Relaxed structures from a DFT study of HCHO adsorbed on Si(100)-(2×1), with one Cl on each dimer atom

They can include metastable forms and reference structures, such as a clean host or a free molecule. Learned potentials proposed many of the starting structures, and made any amorphous part.

A slab (CCl8H18OSi56), relaxed in r2SCAN+rVV10 with the first 32 atoms held:
84
Lattice="10.8715 0 0 0 10.8715 0 0 0 28" pbc="T T F"
H 0.805 0.805 5.004
H 6.24 0.804 5
H 1.913 1.913 5.004
H 7.35 1.914 5
H 3.523 3.523 5.004
H 8.958 3.522 5
H 4.63 4.63 5.004
H 10.068 4.632 5
H 0.804 6.24 5
H 6.241 6.241 5.004
H 7.348 7.348 5.004
H 1.914 7.35 5
H 3.522 8.958 5
H 8.959 8.959 5.004
H 4.632 10.068 5
H 10.066 10.066 5.004
Si 0 0 5.927
Si 5.436 0 5.927
Si 2.718 2.718 5.927
Si 8.154 2.718 5.927
Si 0 5.436 5.927
Si 5.436 5.436 5.927
Si 2.718 8.154 5.927
Si 8.154 8.154 5.927
Si 4.077 1.359 7.286
Si 9.513 1.359 7.286
Si 1.359 4.077 7.286
Si 6.795 4.077 7.286
Si 4.077 6.795 7.286
Si 9.513 6.795 7.286
Si 1.359 9.513 7.286
Si 6.795 9.513 7.286
Si 8.132 0.022 8.642
Si 5.458 2.696 8.643
Si 10.85 2.74 8.643
Si 8.175 5.414 8.642
Si 2.697 5.457 8.642
Si 0.022 8.132 8.643
Si 5.414 8.176 8.643
Si 2.74 10.85 8.643
Si 1.359 1.359 9.922
Si 4.077 4.077 9.922
Si 6.795 6.795 9.922
Si 9.513 9.514 9.921
Si 6.795 1.358 10.077
Si 9.512 4.077 10.076
Si 1.361 6.795 10.076
Si 4.077 9.513 10.077
Si 0 0 11.244
Si 2.718 2.717 11.243
Si 5.436 5.436 11.244
Si 8.153 8.155 11.242
Si 5.435 0 11.474
Si 8.154 2.717 11.473
Si 0.001 5.436 11.471
Si 2.718 8.155 11.474
Si 9.579 1.294 12.725
Si 4.011 1.425 12.725
Si 1.423 4.009 12.722
Si 6.727 4.14 12.723
Si 4.142 6.729 12.725
Si 9.45 6.863 12.719
Si 6.861 9.448 12.725
Si 1.293 9.579 12.725
Si 2.215 0.504 13.938
Si 0.504 2.214 13.94
Si 4.932 3.22 13.942
Si 3.22 4.93 13.931
Si 7.655 5.938 13.927
Si 5.943 7.647 13.935
Si 10.367 8.659 13.938
Si 8.657 10.37 13.94
Cl 2.717 0.008 15.871
Cl 0.007 2.71 15.873
Cl 5.428 2.744 15.878
Cl 2.707 5.431 15.865
Cl 8.173 5.441 15.86
Cl 5.456 8.136 15.88
Cl 10.863 8.162 15.873
Cl 8.156 10.869 15.871
H 5.295 5.331 17.405
C 5.978 5.247 18.275
O 6.284 4.187 18.745
H 6.359 6.206 18.684

A slab (CCl8H18OSi56), relaxed in r2SCAN+rVV10 with the first 32 atoms held:
84
Lattice="10.8715 0 0 0 10.8715 0 0 0 28" pbc="T T F"
H 0.805 0.805 5.004
H 6.24 0.804 5
H 1.913 1.913 5.004
H 7.35 1.914 5
H 3.523 3.523 5.004
H 8.958 3.522 5
H 4.63 4.63 5.004
H 10.068 4.632 5
H 0.804 6.24 5
H 6.241 6.241 5.004
H 7.348 7.348 5.004
H 1.914 7.35 5
H 3.522 8.958 5
H 8.959 8.959 5.004
H 4.632 10.068 5
H 10.066 10.066 5.004
Si 0 0 5.927
Si 5.436 0 5.927
Si 2.718 2.718 5.927
Si 8.154 2.718 5.927
Si 0 5.436 5.927
Si 5.436 5.436 5.927
Si 2.718 8.154 5.927
Si 8.154 8.154 5.927
Si 4.077 1.359 7.286
Si 9.513 1.359 7.286
Si 1.359 4.077 7.286
Si 6.795 4.077 7.286
Si 4.077 6.795 7.286
Si 9.513 6.795 7.286
Si 1.359 9.513 7.286
Si 6.795 9.513 7.286
Si 8.133 0.022 8.643
Si 5.458 2.696 8.643
Si 10.85 2.74 8.643
Si 8.175 5.415 8.643
Si 2.696 5.458 8.643
Si 0.022 8.132 8.643
Si 5.415 8.175 8.643
Si 2.74 10.849 8.643
Si 1.359 1.358 9.922
Si 4.078 4.078 9.921
Si 6.795 6.795 9.923
Si 9.513 9.512 9.923
Si 6.795 1.359 10.077
Si 9.513 4.077 10.077
Si 1.359 6.795 10.077
Si 4.077 9.512 10.077
Si 0 0 11.245
Si 2.718 2.719 11.241
Si 5.436 5.436 11.246
Si 8.153 8.154 11.246
Si 8.154 2.719 11.473
Si 0 5.437 11.473
Si 2.719 8.152 11.475
Si 5.437 10.87 11.473
Si 9.576 1.293 12.725
Si 4.013 1.425 12.72
Si 1.424 4.011 12.722
Si 6.731 4.143 12.725
Si 4.144 6.73 12.729
Si 9.446 6.859 12.726
Si 6.859 9.445 12.727
Si 1.295 9.578 12.726
Si 2.214 0.509 13.932
Si 0.501 2.216 13.936
Si 4.936 3.218 13.936
Si 3.224 4.927 13.932
Si 7.649 5.94 13.941
Si 5.938 7.652 13.948
Si 10.365 8.66 13.934
Si 8.654 10.37 13.94
Cl 2.727 0.032 15.87
Cl 0.007 2.708 15.872
Cl 5.43 2.722 15.87
Cl 2.723 5.402 15.875
Cl 8.15 5.44 15.873
Cl 5.444 8.152 15.88
Cl 10.859 8.163 15.876
Cl 8.161 10.861 15.875
H 2.739 7.975 17.262
C 2.853 8.571 18.189
O 3.926 8.938 18.581
H 1.916 8.811 18.733

A slab (CCl8H18OSi56), relaxed in r2SCAN+rVV10 with the first 32 atoms held:
84
Lattice="10.8715 0 0 0 10.8715 0 0 0 28" pbc="T T F"
H 0.805 0.805 5.004
H 6.24 0.804 5
H 1.913 1.913 5.004
H 7.35 1.914 5
H 3.523 3.523 5.004
H 8.958 3.522 5
H 4.63 4.63 5.004
H 10.068 4.632 5
H 0.804 6.24 5
H 6.241 6.241 5.004
H 7.348 7.348 5.004
H 1.914 7.35 5
H 3.522 8.958 5
H 8.959 8.959 5.004
H 4.632 10.068 5
H 10.066 10.066 5.004
Si 0 0 5.927
Si 5.436 0 5.927
Si 2.718 2.718 5.927
Si 8.154 2.718 5.927
Si 0 5.436 5.927
Si 5.436 5.436 5.927
Si 2.718 8.154 5.927
Si 8.154 8.154 5.927
Si 4.077 1.359 7.286
Si 9.513 1.359 7.286
Si 1.359 4.077 7.286
Si 6.795 4.077 7.286
Si 4.077 6.795 7.286
Si 9.513 6.795 7.286
Si 1.359 9.513 7.286
Si 6.795 9.513 7.286
Si 8.132 0.022 8.643
Si 5.458 2.696 8.643
Si 10.85 2.74 8.643
Si 8.176 5.414 8.643
Si 2.696 5.457 8.643
Si 0.022 8.132 8.643
Si 5.414 8.176 8.643
Si 2.74 10.85 8.643
Si 1.359 1.359 9.922
Si 4.077 4.077 9.922
Si 6.795 6.795 9.922
Si 9.512 9.512 9.922
Si 6.795 1.359 10.078
Si 9.513 4.077 10.077
Si 1.359 6.794 10.077
Si 4.077 9.513 10.077
Si -0.001 0 11.243
Si 2.718 2.717 11.245
Si 5.437 5.436 11.243
Si 8.154 8.154 11.245
Si 5.436 0 11.474
Si 8.154 2.719 11.474
Si -0.001 5.436 11.474
Si 2.718 8.154 11.473
Si 9.578 1.292 12.724
Si 4.013 1.426 12.725
Si 1.425 4.012 12.725
Si 6.729 4.143 12.725
Si 4.145 6.731 12.723
Si 9.447 6.861 12.726
Si 6.86 9.447 12.725
Si 1.292 9.577 12.722
Si 2.216 0.5 13.934
Si 0.505 2.212 13.935
Si 4.936 3.22 13.943
Si 3.224 4.932 13.932
Si 7.651 5.939 13.94
Si 5.94 7.65 13.94
Si 10.367 8.658 13.939
Si 8.656 10.369 13.94
Cl 0 2.711 15.873
Cl 5.421 2.732 15.878
Cl 8.146 5.44 15.873
Cl 2.721 5.452 15.865
Cl 5.444 8.146 15.874
Cl 10.864 8.163 15.874
Cl 2.716 10.857 15.866
Cl 8.158 10.869 15.872
H 2.729 2.591 17.288
C 2.872 3.123 18.249
H 1.987 3.673 18.633
O 3.916 3.107 18.838

A slab (CCl8H18OSi56), relaxed in r2SCAN+rVV10 with the first 32 atoms held:
84
Lattice="10.8715 0 0 0 10.8715 0 0 0 28" pbc="T T F"
H 0.805 0.805 5.004
H 6.24 0.804 5
H 1.913 1.913 5.004
H 7.35 1.914 5
H 3.523 3.523 5.004
H 8.958 3.522 5
H 4.63 4.63 5.004
H 10.068 4.632 5
H 0.804 6.24 5
H 6.241 6.241 5.004
H 7.348 7.348 5.004
H 1.914 7.35 5
H 3.522 8.958 5
H 8.959 8.959 5.004
H 4.632 10.068 5
H 10.066 10.066 5.004
Si 0 0 5.927
Si 5.436 0 5.927
Si 2.718 2.718 5.927
Si 8.154 2.718 5.927
Si 0 5.436 5.927
Si 5.436 5.436 5.927
Si 2.718 8.154 5.927
Si 8.154 8.154 5.927
Si 4.077 1.359 7.286
Si 9.513 1.359 7.286
Si 1.359 4.077 7.286
Si 6.795 4.077 7.286
Si 4.077 6.795 7.286
Si 9.513 6.795 7.286
Si 1.359 9.513 7.286
Si 6.795 9.513 7.286
Si 8.132 0.022 8.643
Si 5.457 2.697 8.642
Si 10.85 2.74 8.642
Si 8.176 5.414 8.643
Si 2.696 5.458 8.643
Si 0.022 8.132 8.643
Si 5.414 8.175 8.642
Si 2.74 10.85 8.643
Si 1.358 1.359 9.922
Si 4.077 4.077 9.922
Si 6.795 6.795 9.922
Si 9.513 9.513 9.922
Si 6.795 1.36 10.076
Si 9.513 4.077 10.078
Si 1.359 6.795 10.077
Si 4.077 9.512 10.076
Si 0 0 11.245
Si 2.716 2.719 11.243
Si 5.436 5.435 11.244
Si 8.155 8.153 11.244
Si 5.436 0 11.471
Si 8.154 2.718 11.474
Si 0 5.437 11.475
Si 2.717 8.154 11.474
Si 9.578 1.294 12.725
Si 4.009 1.422 12.72
Si 1.424 4.011 12.726
Si 6.732 4.145 12.725
Si 4.142 6.73 12.725
Si 9.446 6.861 12.727
Si 6.862 9.45 12.722
Si 1.293 9.579 12.726
Si 2.213 0.505 13.939
Si 0.501 2.216 13.94
Si 4.934 3.217 13.929
Si 3.225 4.929 13.935
Si 7.651 5.941 13.945
Si 5.941 7.653 13.931
Si 10.368 8.657 13.939
Si 8.658 10.369 13.94
Cl 2.709 0.01 15.874
Cl 0.001 2.718 15.871
Cl 5.43 2.701 15.863
Cl 2.737 5.417 15.88
Cl 8.121 5.447 15.883
Cl 5.437 8.169 15.863
Cl 10.865 8.156 15.872
Cl 8.161 10.866 15.873
H 5.518 5.595 17.427
C 5.614 4.903 18.287
H 4.662 4.515 18.706
O 6.681 4.59 18.738

A slab (CCl8H18OSi56), relaxed in r2SCAN+rVV10 with the first 32 atoms held:
84
Lattice="10.8715 0 0 0 10.8715 0 0 0 28" pbc="T T F"
H 0.805 0.805 5.004
H 6.24 0.804 5
H 1.913 1.913 5.004
H 7.35 1.914 5
H 3.523 3.523 5.004
H 8.958 3.522 5
H 4.63 4.63 5.004
H 10.068 4.632 5
H 0.804 6.24 5
H 6.241 6.241 5.004
H 7.348 7.348 5.004
H 1.914 7.35 5
H 3.522 8.958 5
H 8.959 8.959 5.004
H 4.632 10.068 5
H 10.066 10.066 5.004
Si 0 0 5.927
Si 5.436 0 5.927
Si 2.718 2.718 5.927
Si 8.154 2.718 5.927
Si 0 5.436 5.927
Si 5.436 5.436 5.927
Si 2.718 8.154 5.927
Si 8.154 8.154 5.927
Si 4.077 1.359 7.286
Si 9.513 1.359 7.286
Si 1.359 4.077 7.286
Si 6.795 4.077 7.286
Si 4.077 6.795 7.286
Si 9.513 6.795 7.286
Si 1.359 9.513 7.286
Si 6.795 9.513 7.286
Si 8.15 0.016 8.627
Si 5.432 2.718 8.643
Si 10.85 2.746 8.645
Si 8.171 5.418 8.647
Si 0.026 8.129 8.638
Si 5.417 8.168 8.644
Si 2.744 10.845 8.638
Si 2.7 5.446 8.662
Si 1.37 1.362 9.911
Si 6.783 6.784 9.941
Si 9.519 9.502 9.921
Si 6.817 1.388 10.006
Si 4.05 4.059 9.991
Si 9.516 4.091 10.081
Si 1.357 6.799 10.079
Si 4.075 9.501 10.071
Si 0.009 0.013 11.217
Si 8.174 8.131 11.248
Si 2.698 2.649 11.325
Si 5.413 5.452 11.296
Si 5.511 0 11.366
Si 8.116 2.746 11.444
Si 0.011 5.44 11.487
Si 2.698 8.161 11.489
Si 9.523 1.276 12.631
Si 4.162 1.364 12.683
Si 6.861 9.456 12.671
Si 1.274 9.618 12.719
Si 1.383 3.983 12.768
Si 6.737 4.173 12.772
Si 4.097 6.742 12.787
Si 9.449 6.853 12.767
Si 4.952 3.198 13.948
Si 5.925 7.715 13.92
Si 10.353 8.68 13.939
Si 8.636 10.379 13.897
Si 2.683 0.14 14.007
Si 10.816 2.601 14.043
Si 3.205 4.89 13.965
Si 7.597 6.014 13.983
O 2.185 1.493 14.779
Cl 9.435 3.662 15.117
C 0.912 1.711 15.382
Cl 3.133 9.702 15.513
H 0.454 0.78 15.736
Cl 8.212 0.109 15.825
Cl 5.421 2.67 15.883
Cl 2.711 5.337 15.921
Cl 10.782 8.212 15.902
Cl 5.775 8.271 15.895
Cl 7.754 5.844 16.041
H 1.046 2.371 16.244
